Relaxed structures: I4/mmm NbPd3(001) on P63mc InN(10-10)

4 cells of NbPd3(001) on 3 of InN(10-10), with [110] along [0001]; the film is strained by +3.9% and −3.6% in the plane and −0.1% along its normal. The learned potential PET-MAD placed the film on the substrate, for up to three pairs of terminations. DFT then relaxed up to 6 Å on each side of the interface, with the rest of the substrate held and the rest of the film rigid, and the same atoms of each slab alone.

The interface (48 In, 48 N, 12 Nb and 36 Pd atoms), relaxed in r2SCAN+rVV10:
144
Lattice="0 5.723 0 -10.6212 0 0 0 0 48" pbc="T T F"
N -8.852 3.538 6.644
N -5.312 3.538 6.644
N -1.771 3.538 6.644
In -8.853 5.551 6.932
In -5.313 5.551 6.932
In -1.772 5.551 6.932
In -7.081 2.881 7.575
In -3.54 2.881 7.575
In 0 2.881 7.575
N -7.083 0.724 7.658
N -3.542 0.724 7.658
N -0.002 0.724 7.658
N -7.081 3.559 9.692
N -3.541 3.559 9.692
N -0.001 3.559 9.692
In -7.082 5.714 9.76
In -3.542 5.714 9.76
In -0.001 5.714 9.76
N -8.852 0.715 10.72
N -5.312 0.715 10.72
N -1.772 0.715 10.72
In -8.851 2.888 10.709
In -5.311 2.888 10.709
In -1.771 2.888 10.709
In -8.851 0.011 12.765
In -5.311 0.011 12.765
In -1.77 0.011 12.765
N -8.851 3.566 12.765
N -5.311 3.566 12.765
N -1.77 3.566 12.765
N -7.081 0.705 13.787
N -3.54 0.705 13.787
N 0 0.705 13.787
In -7.081 2.872 13.787
In -3.54 2.872 13.787
In 0 2.872 13.787
In -7.081 0.011 15.831
In -3.54 0.011 15.831
In 0 0.011 15.831
N -7.081 3.566 15.831
N -3.54 3.566 15.831
N 0 3.566 15.831
N -8.851 0.705 16.853
N -5.311 0.705 16.853
N -1.77 0.705 16.853
In -8.851 2.872 16.853
In -5.311 2.872 16.853
In -1.77 2.872 16.853
In -8.851 0.011 18.897
In -5.311 0.011 18.897
In -1.77 0.011 18.897
N -8.851 3.566 18.897
N -5.311 3.566 18.897
N -1.77 3.566 18.897
N -7.081 0.705 19.919
N -3.54 0.705 19.919
N 0 0.705 19.919
In -7.081 2.872 19.919
In -3.54 2.872 19.919
In 0 2.872 19.919
In -7.081 0.011 21.963
In -3.54 0.011 21.963
In 0 0.011 21.963
N -7.081 3.566 21.963
N -3.54 3.566 21.963
N 0 3.566 21.963
N -8.851 0.705 22.985
N -5.311 0.705 22.985
N -1.77 0.705 22.985
In -8.851 2.872 22.985
In -5.311 2.872 22.985
In -1.77 2.872 22.985
In -8.9 0.025 25.045
In -1.721 0.025 25.046
N -8.901 3.585 25.012
N -5.311 3.556 25.011
N -1.72 3.585 25.012
In -5.311 5.713 25.017
In -7.115 2.85 25.946
In -3.506 2.85 25.946
N -7.092 0.691 26.037
N -3.53 0.692 26.037
In 0 2.922 26.119
N 0 0.741 26.235
N -7.181 3.518 27.933
N -3.44 3.519 27.934
In -7.178 5.684 28.038
In -3.444 5.685 28.038
N 0 3.685 28.169
In 0 0.131 28.34
In -5.31 3.163 28.97
N -5.311 5.539 29.103
In -8.825 3.066 29.235
In -1.796 3.067 29.235
N -8.696 0.804 29.386
N -1.925 0.804 29.386
Nb -5.312 5.451 30.982
Pd 0 0.877 31.289
Nb -7.955 0.998 31.262
Nb -2.664 1 31.262
Pd -5.308 2.357 31.37
Pd -7.768 3.892 31.495
Pd -2.85 3.893 31.495
Nb -10.62 3.842 31.674
Pd -9.284 2.4 33.384
Pd -1.335 2.399 33.384
Pd -9.275 5.354 33.385
Pd -1.344 5.354 33.386
Pd -6.624 5.427 33.469
Pd -3.995 5.428 33.468
Pd -6.65 2.477 33.62
Pd -3.968 2.478 33.621
Pd -7.999 1.016 35.45
Pd -2.62 1.016 35.45
Nb -7.972 3.925 35.414
Nb -2.647 3.926 35.414
Pd 0.001 3.88 35.38
Pd -5.31 3.977 35.44
Nb -10.62 1.046 35.46
Nb -5.309 1.059 35.471
Pd -9.292 2.482 37.421
Pd -6.637 2.481 37.421
Pd -3.982 2.482 37.421
Pd -1.327 2.481 37.421
Pd -9.293 5.343 37.421
Pd -6.637 5.344 37.421
Pd -3.982 5.343 37.421
Pd -1.326 5.344 37.421
Nb -7.963 1.056 39.441
Pd -5.311 1.051 39.423
Nb -2.653 1.056 39.441
Pd 0 1.051 39.423
Nb -10.619 3.918 39.441
Pd -7.966 3.913 39.423
Nb -5.308 3.918 39.441
Pd -2.655 3.913 39.423
Pd -9.29 2.483 41.291
Pd -6.635 2.485 41.291
Pd -3.98 2.483 41.291
Pd -1.324 2.485 41.291
Pd -9.29 5.346 41.291
Pd -6.635 5.345 41.291
Pd -3.979 5.346 41.291
Pd -1.325 5.345 41.291

The strained slab of I4/mmm NbPd3(001) alone (12 Nb and 36 Pd atoms), relaxed in r2SCAN+rVV10:
48
Lattice="0 5.723 0 -10.6212 0 0 0 0 23.04" pbc="T T F"
Nb -7.976 1.314 6.641
Pd -5.322 1.318 6.612
Nb -2.665 1.314 6.641
Pd -0.012 1.318 6.612
Pd -7.978 4.179 6.612
Nb -5.32 4.176 6.641
Pd -2.667 4.179 6.612
Nb -0.01 4.176 6.641
Pd -9.304 2.747 8.586
Pd -6.649 2.747 8.586
Pd -3.994 2.747 8.586
Pd -1.338 2.747 8.586
Pd -9.304 5.609 8.586
Pd -6.649 5.608 8.586
Pd -3.994 5.609 8.586
Pd -1.338 5.608 8.586
Pd -7.977 1.315 10.584
Nb -5.321 1.316 10.613
Pd -2.666 1.315 10.584
Nb -0.011 1.316 10.613
Nb -7.976 4.177 10.613
Pd -5.322 4.177 10.584
Nb -2.666 4.177 10.613
Pd -0.011 4.177 10.584
Pd -9.304 2.746 12.567
Pd -6.649 2.745 12.567
Pd -3.994 2.746 12.567
Pd -1.339 2.745 12.567
Pd -9.305 5.607 12.567
Pd -6.649 5.607 12.567
Pd -3.994 5.607 12.567
Pd -1.338 5.607 12.567
Nb -7.975 1.32 14.588
Pd -5.323 1.315 14.57
Nb -2.665 1.32 14.588
Pd -0.012 1.315 14.57
Pd -7.978 4.177 14.57
Nb -5.32 4.181 14.588
Pd -2.667 4.177 14.57
Nb -0.009 4.181 14.588
Pd -9.303 2.747 16.438
Pd -6.647 2.748 16.437
Pd -3.992 2.747 16.438
Pd -1.336 2.748 16.437
Pd -9.302 5.61 16.437
Pd -6.647 5.609 16.438
Pd -3.991 5.61 16.437
Pd -1.337 5.609 16.438

The interface (48 In, 48 N, 12 Nb and 36 Pd atoms), relaxed in r2SCAN+rVV10:
144
Lattice="0 5.723 0 -10.6212 0 0 0 0 48" pbc="T T F"
N -8.852 3.538 6.745
N -5.312 3.538 6.745
N -1.771 3.538 6.745
In -8.853 5.551 7.034
In -5.313 5.551 7.034
In -1.772 5.551 7.034
In -7.081 2.881 7.676
In -3.54 2.881 7.676
In 0 2.881 7.676
N -7.083 0.724 7.76
N -3.542 0.724 7.76
N -0.002 0.724 7.76
N -7.081 3.559 9.793
N -3.541 3.559 9.793
N -0.001 3.559 9.793
In -7.082 5.714 9.861
In -3.542 5.714 9.861
In -0.001 5.714 9.861
N -8.852 0.715 10.821
N -5.312 0.715 10.821
N -1.772 0.715 10.821
In -8.851 2.888 10.81
In -5.311 2.888 10.81
In -1.771 2.888 10.81
In -8.851 0.011 12.866
In -5.311 0.011 12.866
In -1.77 0.011 12.866
N -8.851 3.566 12.866
N -5.311 3.566 12.866
N -1.77 3.566 12.866
N -7.081 0.705 13.888
N -3.54 0.705 13.888
N 0 0.705 13.888
In -7.081 2.872 13.888
In -3.54 2.872 13.888
In 0 2.872 13.888
In -7.081 0.011 15.932
In -3.54 0.011 15.932
In 0 0.011 15.932
N -7.081 3.566 15.932
N -3.54 3.566 15.932
N 0 3.566 15.932
N -8.851 0.705 16.954
N -5.311 0.705 16.954
N -1.77 0.705 16.954
In -8.851 2.872 16.954
In -5.311 2.872 16.954
In -1.77 2.872 16.954
In -8.851 0.011 18.998
In -5.311 0.011 18.998
In -1.77 0.011 18.998
N -8.851 3.566 18.998
N -5.311 3.566 18.998
N -1.77 3.566 18.998
N -7.081 0.705 20.02
N -3.54 0.705 20.02
N 0 0.705 20.02
In -7.081 2.872 20.02
In -3.54 2.872 20.02
In 0 2.872 20.02
In -7.081 0.011 22.064
In -3.54 0.011 22.064
In 0 0.011 22.064
N -7.081 3.566 22.064
N -3.54 3.566 22.064
N 0 3.566 22.064
N -8.851 0.705 23.086
N -5.311 0.705 23.086
N -1.77 0.705 23.086
In -8.851 2.872 23.086
In -5.311 2.872 23.086
In -1.77 2.872 23.086
In -8.858 0.016 25.139
In -5.303 0.015 25.14
In -1.769 0.014 25.139
N -8.863 3.571 25.123
N -5.298 3.571 25.124
N -1.77 3.572 25.118
N -7.08 0.709 26.149
In -7.081 2.869 26.097
In -3.526 2.858 26.125
In -0.012 2.859 26.122
N -3.535 0.698 26.178
N -0.003 0.699 26.18
N -7.082 3.614 28.124
In -7.08 0.042 28.222
N -3.506 3.584 28.159
N -0.031 3.589 28.153
In -3.514 0.012 28.254
In -0.022 0.016 28.256
In -8.862 2.895 29.092
In -5.303 2.889 29.083
N -8.856 0.764 29.172
N -5.301 0.758 29.166
In -1.764 2.879 29.246
N -1.77 0.736 29.268
Pd -8.388 1.024 31.266
Pd -5.7 1.02 31.27
Pd -3.044 0.97 31.322
Pd -0.416 0.976 31.326
Pd -3.083 3.907 31.398
Pd -0.38 3.899 31.387
Pd -8.362 3.909 31.486
Pd -5.716 3.911 31.49
Nb -9.705 2.414 33.232
Pd -7.043 2.354 33.245
Nb -4.379 2.412 33.234
Pd -1.732 2.452 33.251
Nb -1.731 5.347 33.259
Pd -9.703 5.358 33.29
Nb -7.042 5.395 33.31
Pd -4.381 5.364 33.294
Pd -8.375 1.033 35.304
Pd -5.71 1.034 35.306
Pd -3.054 1.038 35.29
Pd -0.408 1.038 35.288
Pd -8.366 3.885 35.263
Pd -5.718 3.885 35.262
Pd -3.06 3.887 35.27
Pd -0.403 3.886 35.27
Nb -7.042 2.462 37.233
Nb -1.732 2.462 37.233
Nb -9.697 5.324 37.233
Nb -4.387 5.324 37.233
Pd -9.697 2.461 37.271
Pd -4.387 2.461 37.271
Pd -7.042 5.322 37.271
Pd -1.731 5.322 37.271
Pd -8.368 1.031 39.266
Pd -5.714 1.03 39.265
Pd -3.057 1.031 39.266
Pd -0.403 1.03 39.265
Pd -8.369 3.892 39.265
Pd -5.713 3.893 39.266
Pd -3.059 3.892 39.265
Pd -0.402 3.893 39.266
Nb -9.693 2.464 41.176
Pd -7.043 2.466 41.237
Nb -4.383 2.464 41.176
Pd -1.733 2.466 41.237
Pd -9.699 5.328 41.237
Nb -7.038 5.325 41.176
Pd -4.388 5.328 41.237
Nb -1.727 5.325 41.176

The strained slab of I4/mmm NbPd3(001) alone (12 Nb and 36 Pd atoms), relaxed in r2SCAN+rVV10:
48
Lattice="0 5.723 0 -10.6212 0 0 0 0 23.04" pbc="T T F"
Pd -8.369 1.013 6.607
Pd -5.714 1.014 6.607
Pd -3.059 1.013 6.607
Pd -0.403 1.014 6.607
Pd -8.369 3.875 6.607
Pd -5.714 3.875 6.607
Pd -3.059 3.875 6.607
Pd -0.403 3.875 6.607
Nb -9.697 2.444 8.467
Pd -7.042 2.444 8.466
Nb -4.386 2.444 8.467
Pd -1.732 2.444 8.466
Pd -9.697 5.306 8.466
Nb -7.042 5.306 8.467
Pd -4.387 5.306 8.466
Nb -1.731 5.306 8.467
Pd -8.37 1.013 10.483
Pd -5.715 1.013 10.483
Pd -3.059 1.013 10.483
Pd -0.404 1.013 10.483
Pd -8.37 3.875 10.483
Pd -5.714 3.875 10.483
Pd -3.059 3.875 10.483
Pd -0.404 3.875 10.483
Nb -7.043 2.445 12.433
Nb -1.732 2.445 12.433
Nb -9.698 5.306 12.433
Nb -4.388 5.306 12.433
Pd -9.698 2.443 12.471
Pd -4.387 2.443 12.471
Pd -7.043 5.304 12.471
Pd -1.732 5.304 12.471
Pd -8.368 1.013 14.467
Pd -5.715 1.012 14.466
Pd -3.058 1.013 14.467
Pd -0.404 1.012 14.466
Pd -8.37 3.874 14.466
Pd -5.713 3.875 14.467
Pd -3.059 3.874 14.466
Pd -0.403 3.875 14.467
Nb -9.694 2.446 16.376
Pd -7.044 2.449 16.437
Nb -4.383 2.446 16.376
Pd -1.733 2.449 16.437
Pd -9.699 5.31 16.437
Nb -7.039 5.307 16.376
Pd -4.389 5.31 16.437
Nb -1.728 5.307 16.376
